Relaxed surfaces of ZnGeTeO6 (P321)

Miller indices refer to the conventional cell with roughly a = 8.4 Å, c = 4.5 Å. A slab's termination, or an adsorbate's site, needn't be the most stable one. Unless it was free, the lattice is the bulk crystal's, which may come from another functional.

A (0001) slab (9 Ge, 54 O, 9 Te and 9 Zn atoms), relaxed in r2SCAN with the first 36 atoms held:
81
Lattice="8.4855 0 0 -4.2428 7.3487 0 0 0 27.7937" pbc="T T F"
O 1.366 0.799 11.559
O 7.111 0.784 11.559
O 4.252 5.766 11.559
O 3.999 0.846 11.683
O 5.753 3.04 11.683
O 2.976 3.462 11.683
O -0.036 3.263 11.76
O -1.399 5.749 11.76
O 1.435 5.686 11.76
Ge 2.59 0 12.746
Ge -1.295 2.243 12.746
Te 4.243 2.45 12.698
Ge 2.948 5.106 12.746
Te 0 4.899 12.793
O 2.844 1.6 13.732
O 5.678 1.663 13.732
O 4.207 4.086 13.732
O -1.267 3.887 13.809
O 1.51 4.308 13.809
O -0.243 6.502 13.809
O 0.009 1.583 13.933
O -2.877 6.55 13.933
O 2.868 6.565 13.933
Te 0 0 15.022
Zn 5.374 0 15.022
Zn 1.556 2.695 15.022
Zn -2.687 4.654 15.022
O 1.366 0.799 16.111
O 7.111 0.784 16.111
O 4.252 5.766 16.111
O 3.999 0.846 16.235
O 5.753 3.04 16.235
O 2.976 3.462 16.235
O -0.036 3.263 16.312
O -1.399 5.749 16.312
O 1.435 5.686 16.312
O 3.713 0.891 7.062
O 5.857 2.77 7.062
O 3.158 3.687 7.062
O -0.11 3.21 7.265
O 1.517 5.649 7.265
O -1.408 5.839 7.265
Te 4.243 2.45 7.999
Te 0 4.899 8.116
Ge -1.384 2.45 8.38
Ge 2.813 4.924 8.38
Ge -1.428 7.322 8.38
O 5.632 1.638 9.204
O 2.846 1.652 9.204
O 4.251 4.058 9.204
O -0.042 1.551 9.311
O -1.291 4.005 9.321
O 1.42 4.228 9.321
O -0.129 6.465 9.321
O 2.921 6.537 9.311
O -2.879 6.61 9.311
Te 0 0 10.446
Zn 5.402 0.036 10.499
Zn 1.573 2.652 10.499
Zn 5.753 4.66 10.499
Te 4.243 2.45 17.245
Ge 2.573 0.018 17.293
Ge 7.184 2.219 17.293
Ge 2.972 5.112 17.293
Te 0 4.899 17.354
O 2.892 1.594 18.302
O 5.659 1.708 18.302
O 4.177 4.047 18.302
O -0.127 1.544 18.45
O -1.274 3.926 18.422
O 1.48 4.282 18.422
O -0.206 6.49 18.422
O 2.969 6.467 18.45
O -2.842 6.687 18.45
Zn 1.394 2.548 19.297
Zn -2.733 4.868 19.297
Zn 1.339 7.282 19.297
Te 0 0 19.799
O 6.857 0.373 20.636
O 1.137 1.224 20.636
O 4.734 5.752 20.636

A (10-10) slab (6 Ge, 36 O, 6 Te and 6 Zn atoms), relaxed in r2SCAN:
54
Lattice="4.5525 0 0 0 8.4855 0 0 0 28.5327" pbc="T T F"
O 1.83 1.172 6.846
O 1.813 4.475 7.089
O 1.254 6.999 7.444
Zn 2.384 2.845 7.718
Te 2.119 8.457 8.2
Ge 2.175 5.591 8.336
O 3.314 7.065 8.807
O 3.197 1.393 9.023
O 3.495 4.302 8.963
O 1.129 0.216 9.781
O 1.197 2.886 9.785
O 1.085 5.656 9.816
Te 0.015 4.204 10.523
Ge 2.278 1.647 10.648
Zn 4.509 7.299 10.647
O 3.314 0.211 11.445
O 3.516 2.84 11.382
O 3.47 5.588 11.357
O 1.091 4.22 12.137
O 1.29 1.378 12.222
O 1.287 7.032 12.269
Ge 2.277 5.504 12.803
Te 2.322 8.454 13.07
Zn 0 2.677 13.279
O 3.344 6.943 13.631
O 3.26 4.245 13.83
O 3.343 1.234 14.067
O 1.21 5.477 14.466
O 1.292 0.002 14.702
O 1.208 2.701 14.902
Zn 0 6.92 15.254
Te 2.231 4.211 15.463
Ge 2.276 1.262 15.729
O 3.266 2.789 16.264
O 3.263 5.621 16.311
O 3.461 8.463 16.396
O 1.239 4.453 17.087
O 1.083 1.345 17.176
O 1.036 7.083 17.151
Zn 0.044 3.056 17.885
Ge 2.274 5.89 17.885
Te 4.537 8.447 18.01
O 3.468 1.413 18.717
O 3.355 7.129 18.748
O 3.423 4.459 18.752
O 1.355 5.636 19.51
O 1.057 0.059 19.569
O 1.239 2.822 19.725
Ge 2.377 1.348 20.197
Te 2.434 4.214 20.332
Zn 2.168 7.088 20.814
O 3.299 2.757 21.089
O 2.74 0.232 21.443
O 2.722 5.414 21.687

A (10-11) slab (9 Ge, 54 O, 9 Te and 9 Zn atoms), relaxed in r2SCAN with the first 34 atoms held:
81
Lattice="8.4855 0 0 4.2428 8.6446 0 0 0 25.8372" pbc="T T F"
O 8.494 4.023 10.829
O 2.844 4.114 11.009
O 5.678 4.061 11.042
Ge 11.075 5.994 11.005
O 5.678 7.927 10.967
O 11.329 7.873 11
O 8.494 7.964 11.18
Zn 5.799 0.839 11.52
O 7.219 2.13 12.148
Ge 7.191 4.087 12.186
O 4.207 2.001 12.318
Te 4.243 3.937 12.335
O 1.51 1.771 12.37
O 3.999 5.834 12.354
O 9.852 5.94 12.435
O 7.111 5.953 12.427
Zn 5.374 7.193 12.94
Te 8.486 7.193 12.94
O 9.852 8.445 13.445
Te 8.486 1.804 13.544
O 5.753 3.969 13.51
O 7.111 8.432 13.453
O 12.485 8.551 13.525
O 8.449 3.739 13.561
Ge 2.948 1.653 13.694
O 2.976 3.611 13.732
Zn 10.042 4.902 14.359
O 8.494 6.421 14.699
O 1.435 1.68 14.837
O 7.087 1.626 14.87
O 5.678 6.459 14.912
O 11.329 6.512 14.879
Ge 11.075 8.391 14.875
O 4.252 1.717 15.05
O 2.911 5.349 6.819
O 2.98 2.106 6.945
O 5.759 1.641 7.203
O 8.69 5.609 7.385
Ge 2.755 3.829 7.515
Zn 10.289 6.779 7.67
O 11.469 8.367 8.207
Te 4.202 1.521 8.327
O 8.406 8.257 8.344
Ge 6.999 1.687 8.548
O 7.146 3.534 8.475
O 5.75 7.955 8.487
O 4.18 3.49 8.595
O 9.872 3.485 8.647
Te 8.503 4.825 9.03
Zn 5.448 4.847 9.237
O 8.416 1.342 9.644
O 7.084 6.011 9.572
O 9.88 6.041 9.641
O 3.974 6.127 9.615
Te 4.267 8.022 9.626
O 2.93 1.247 9.744
O 5.624 1.553 9.7
Ge 7.166 7.918 9.755
Zn 1.556 2.518 10.519
Zn 5.744 3.159 15.381
O 9.939 4.128 16.127
O 7.151 4.475 16.073
Ge 7.151 6.546 16.11
O 4.147 4.426 16.221
O 9.864 8.3 16.2
Te 4.266 6.374 16.254
O 12.48 8.269 16.295
O 7.135 8.408 16.422
Zn 1.189 0.989 16.71
Te 4.385 0.995 16.921
O 5.561 2.366 17.204
Te 8.482 4.07 17.343
Ge 2.802 4.01 17.366
O 5.756 6.405 17.392
O 2.863 2.182 17.485
O 8.299 2.261 17.5
O 8.375 6.022 17.506
O 2.986 6 17.698
Zn 9.947 7.209 17.945
O 4.653 0.06 18.525
O 9.939 4.157 18.632

A (10-12) slab (15 Ge, 90 O, 15 Te and 15 Zn atoms), relaxed in r2SCAN with the first 58 atoms held:
135
Lattice="8.4855 0 0 0 15.3863 0 0 0 27.0901" pbc="T T F"
O 7.087 12.207 11.281
O 1.435 12.267 11.263
Ge 2.948 8.245 11.476
O 4.252 12.25 11.479
Zn 1.556 0.12 11.61
O 1.366 3.779 11.617
O 7.111 3.765 11.621
Te 0 8.061 11.583
O 3.999 3.861 11.721
O 8.242 9.893 12.079
Te 4.243 5.693 12.217
O 2.868 9.99 12.179
O 5.609 9.975 12.183
Zn 5.799 13.635 12.19
O 0.009 1.505 12.321
Ge 7.191 5.51 12.324
O 2.844 1.547 12.519
O 5.678 1.487 12.537
O 4.207 7.562 12.72
O 1.51 7.798 12.728
O 7.219 7.395 12.853
Ge 2.59 3.368 12.987
Zn 1.131 11.061 12.987
Te 4.243 11.061 12.987
O 7.219 14.727 13.122
O 1.51 14.324 13.246
O 4.207 14.559 13.254
O 5.678 5.248 13.437
O 2.844 5.188 13.456
Ge 7.191 1.225 13.651
O 0.009 5.231 13.653
Te 4.243 1.042 13.757
Zn 5.799 8.486 13.785
O 2.868 12.131 13.796
O 5.609 12.146 13.791
O 8.242 12.228 13.895
O 3.999 2.874 14.253
O 1.366 2.956 14.358
O 7.111 2.97 14.353
Zn 1.556 6.615 14.364
Te 0 14.06 14.391
O 4.252 9.871 14.496
Ge 2.948 13.877 14.498
O 1.435 9.854 14.712
O 7.087 9.914 14.693
O 8.449 0.542 14.895
O 5.753 0.778 14.902
O 2.976 0.375 15.027
Te 0 4.041 15.162
Zn 5.374 4.041 15.162
Ge 6.832 11.734 15.162
O 2.976 7.707 15.296
O 5.753 7.304 15.421
O 8.449 7.54 15.429
O 1.435 13.614 15.611
O 7.087 13.554 15.63
Ge 2.948 9.592 15.825
O 4.252 13.597 15.827
O 4.771 10.929 7.145
O 2.639 9.047 7.739
O 5.4 8.238 7.993
O 2.992 0.675 8.071
O 5.771 0.147 8.229
Zn 5.742 12.206 8.165
Te 4.266 9.662 8.424
O 7.214 13.405 8.727
O 2.889 3.844 8.777
O 4.157 13.324 8.782
Zn 1.369 9.881 8.885
O 1.508 12.971 8.88
Ge 2.742 2.196 9.05
Te 4.204 15.163 9.279
O 0.157 3.9 9.357
O 3.013 10.899 9.443
O 5.654 10.703 9.514
O 8.267 10.857 9.465
Ge 7.003 15.207 9.545
Zn 5.641 7.363 9.664
O 7.123 1.634 9.94
O 1.379 1.541 10.048
O 4.167 1.606 10.027
Zn 1.741 4.999 9.951
Te 0.039 12.687 9.993
Ge 2.943 12.565 10.102
O 4.127 8.562 10.175
O 7.126 8.564 10.332
O 1.419 8.452 10.355
O 8.416 14.601 10.51
O 2.947 14.502 10.568
O 5.615 14.805 10.614
Te 0.011 2.729 10.761
Ge 6.814 10.38 10.829
O 2.975 6.291 10.906
Zn 5.456 2.707 11.011
O 5.733 5.923 11.015
O 8.418 6.193 11.073
Zn 1.595 1.499 15.877
O 1.36 5.09 16.047
O 4.084 5.215 15.992
Te 0.059 9.445 15.982
O 7.172 5.132 16.067
O 5.638 11.312 16.423
Ge 7.076 6.928 16.518
O 8.246 11.254 16.504
Zn 5.706 14.86 16.497
Te 4.214 7.048 16.646
O 2.91 11.347 16.643
O 8.449 2.875 16.739
O 2.822 2.838 16.876
O 5.637 2.836 16.86
O 4.196 8.89 17.099
O 1.547 9.176 17.075
Ge 2.798 4.654 17.176
O 7.288 8.701 17.303
Zn 1.224 12.46 17.257
O 7.205 0.463 17.404
O 1.547 0.292 17.452
O 4.234 0.571 17.519
Te 4.383 12.405 17.468
O 2.842 6.405 17.786
O 5.748 6.637 17.773
Ge 7.109 2.22 17.864
Zn 5.778 9.868 17.867
O 5.559 13.662 18.082
Te 4.251 2.39 18.246
O 2.896 13.431 18.285
O 8.33 13.494 18.301
Ge 2.921 15.241 18.642
Te 0.131 15.264 18.646
O 3.732 4.165 18.693
O 4.682 11.121 18.797
O 8.348 1.685 19.194
O 5.885 2.334 19.225
O 3.224 1.45 19.544
O 1.531 14.968 19.884
